Relaxed surfaces of MgAlFe2Ir4 (P4/mmm)

Miller indices refer to the conventional cell with roughly a = 4.3 Å, c = 6.0 Å. A slab's termination, or an adsorbate's site, needn't be the most stable one. Unless it was free, the lattice is the bulk crystal's, which may come from another functional.

A (100) slab (3 Al, 6 Fe, 12 Ir and 3 Mg atoms, net moment 25.5 μB), relaxed in r2SCAN with the first 8 atoms held:
24
Lattice="4.264 0 0 0 6.0453 0 0 0 24.98" pbc="T T F"
Mg 0 0 11.424
Ir 2.132 1.545 11.424
Fe 0 3.023 11.424
Ir 2.132 4.501 11.424
Fe 2.132 0 13.556
Ir 0 1.545 13.556
Al 2.132 3.023 13.556
Ir 0 4.501 13.556
Mg 0 0 6.8
Fe 0 3.023 7.18
Ir 2.132 1.606 7.327
Ir 2.132 4.44 7.327
Fe 2.132 0 9.256
Ir 0 1.517 9.282
Ir 0 4.529 9.282
Al 2.132 3.023 9.362
Mg 0 0 15.677
Ir 2.132 1.548 15.674
Fe 0 3.023 15.726
Ir 2.132 4.497 15.674
Fe 2.132 0 17.803
Ir 0 1.532 17.75
Ir 0 4.513 17.75
Al 2.132 3.023 17.898

A (112) slab (5 Al, 10 Fe, 20 Ir and 5 Mg atoms, net moment 42.4 μB), relaxed in r2SCAN:
40
Lattice="6.0302 0 0 0 8.5387 0 0 0 22.9058" pbc="T T F"
Mg 0 4.344 6.803
Al 0 8.483 7.132
Fe 3.015 0.075 7.186
Fe 3.015 4.213 7.217
Ir 1.461 2.1 7.284
Ir 4.57 2.1 7.284
Ir 1.611 6.455 7.324
Ir 4.419 6.455 7.324
Fe 0 2.146 9.311
Ir 1.476 4.305 9.314
Ir 4.554 4.305 9.314
Fe 0 6.421 9.264
Ir 1.511 8.532 9.32
Ir 4.519 8.532 9.32
Mg 3.015 2.162 9.35
Al 3.015 6.406 9.381
Ir 1.493 6.393 11.422
Ir 4.537 6.393 11.422
Mg 0 0.021 11.453
Fe 3.015 0.021 11.453
Ir 1.493 2.188 11.484
Ir 4.537 2.188 11.484
Al 0 4.291 11.453
Fe 3.015 4.291 11.453
Al 3.015 2.175 13.525
Ir 1.511 0.049 13.586
Ir 4.519 0.049 13.586
Fe 0 2.16 13.641
Ir 1.476 4.276 13.591
Ir 4.554 4.276 13.591
Fe 0 6.435 13.595
Mg 3.015 6.419 13.555
Ir 1.611 2.126 15.582
Ir 4.419 2.126 15.582
Ir 1.461 6.481 15.621
Ir 4.57 6.481 15.621
Fe 3.015 4.368 15.689
Fe 3.015 8.506 15.72
Al 0 0.098 15.774
Mg 0 4.237 16.103

A (001) slab (2 Al, 4 Fe, 8 Ir and 2 Mg atoms, net moment 17.8 μB), relaxed in r2SCAN with the first 8 atoms held:
16
Lattice="4.264 0 0 0 4.264 0 0 0 24.8658" pbc="T T F"
Fe 0 0 10.183
Al 2.132 2.132 10.183
Ir 2.132 0 11.661
Ir 0 2.132 11.661
Mg 0 0 13.205
Fe 2.132 2.132 13.205
Ir 2.132 0 14.75
Ir 0 2.132 14.75
Mg 0 0 7.019
Fe 2.132 2.132 7.346
Ir 2.132 0 8.665
Ir 0 2.132 8.665
Fe 0 0 16.285
Al 2.132 2.132 16.269
Ir 2.132 0 17.595
Ir 0 2.132 17.595

A (113) slab (7 Al, 14 Fe, 28 Ir and 7 Mg atoms, net moment 60.7 μB), relaxed in r2SCAN with the first 20 atoms held:
56
Lattice="6.0302 0 0 3.0151 10.8795 0 0 0 25.601" pbc="T T F"
Ir 4.523 7.978 10.957
Ir 7.538 7.978 10.957
Al 3.015 10.052 11.348
Fe 6.03 10.052 11.348
Ir 1.508 1.247 11.74
Ir 4.523 1.247 11.74
Fe 3.015 3.359 12.186
Mg 6.03 3.359 12.186
Ir 4.523 5.471 12.633
Ir 7.538 5.471 12.633
Fe 3.015 7.545 13.024
Al 6.03 7.545 13.024
Ir 4.523 9.62 13.415
Ir 7.538 9.62 13.415
Mg 3.015 0.852 13.861
Fe 6.03 0.852 13.861
Ir 1.508 2.964 14.308
Ir 4.523 2.964 14.308
Al 3.015 5.039 14.699
Fe 6.03 5.039 14.699
Mg 0 0.001 7.06
Fe 3.015 0.187 7.323
Ir 1.502 2.113 7.734
Ir 4.529 2.113 7.734
Al 6.03 4.212 7.931
Fe 3.015 4.167 7.999
Ir 4.485 6.167 8.51
Ir 7.575 6.167 8.51
Mg 6.03 8.323 8.52
Fe 3.015 8.284 8.847
Ir 4.512 10.411 9.253
Ir 7.549 10.411 9.253
Al 3.015 1.656 9.717
Fe 6.03 1.653 9.679
Ir 1.506 3.739 10.099
Ir 4.525 3.739 10.099
Fe 6.03 5.866 10.484
Mg 3.015 5.85 10.567
Ir 4.555 7.099 15.129
Ir 7.506 7.099 15.129
Mg 3.015 9.214 15.496
Fe 6.03 9.23 15.556
Ir 1.494 0.476 15.939
Ir 4.536 0.476 15.939
Fe 3.015 2.564 16.373
Al 6.03 2.618 16.359
Ir 1.561 4.645 16.718
Ir 4.469 4.645 16.718
Fe 3.015 6.76 17.204
Ir 4.523 8.892 17.539
Ir 7.537 8.892 17.539
Mg 6.03 6.647 17.614
Fe 6.03 0.032 18.007
Al 3.015 0.026 18.067
Ir 1.5 2.062 18.253
Ir 4.531 2.062 18.253
